Relaxed surfaces of Zr3AlN (Cmcm)

Miller indices refer to the conventional cell with roughly a = 3.4 Å, b = 11.6 Å, c = 9.0 Å. A slab's termination, or an adsorbate's site, needn't be the most stable one. Unless it was free, the lattice is the bulk crystal's, which may come from another functional.

A (010) slab with H added as an adsorbate (Al8HN8Zr24), relaxed in r2SCAN with the first 22 atoms held:
41
Lattice="6.7392 0 0 0 8.9961 0 0 0 26.4803" pbc="T T F"
Al 0 2.249 6.376
Al 3.37 2.249 6.376
Zr 0 4.985 7.718
Zr 3.37 4.985 7.718
Zr 0 8.509 7.718
Zr 3.37 8.509 7.718
Zr 1.685 2.249 8.591
Zr 5.054 2.249 8.591
N 1.685 4.529 9.069
N 5.054 4.529 9.069
N 1.685 8.966 9.069
N 5.054 8.966 9.069
Zr 1.685 6.747 9.712
Zr 5.054 6.747 9.712
Zr 0 0.378 10.56
Zr 3.37 0.378 10.56
Zr 0 4.12 10.56
Zr 3.37 4.12 10.56
Al 1.685 2.249 11.972
Al 5.054 2.249 11.972
Al 0 6.747 12.008
Al 3.37 6.747 12.008
Zr 1.685 4.882 13.405
Zr 5.054 4.876 13.439
Zr 1.685 8.612 13.405
Zr 5.054 8.618 13.439
Zr 0.007 2.249 14.248
Zr 3.362 2.249 14.248
N 3.375 0.037 14.917
N 6.734 0.037 14.917
N 3.375 4.461 14.917
N 6.734 4.461 14.917
Zr 3.376 6.747 15.392
Zr 6.732 6.747 15.392
Zr 1.685 0.481 16.243
Zr 1.685 4.017 16.243
Zr 5.054 0.599 16.314
Zr 5.054 3.899 16.314
H 5.054 2.249 17.563
Al 1.685 6.747 17.591
Al 5.054 6.747 17.597
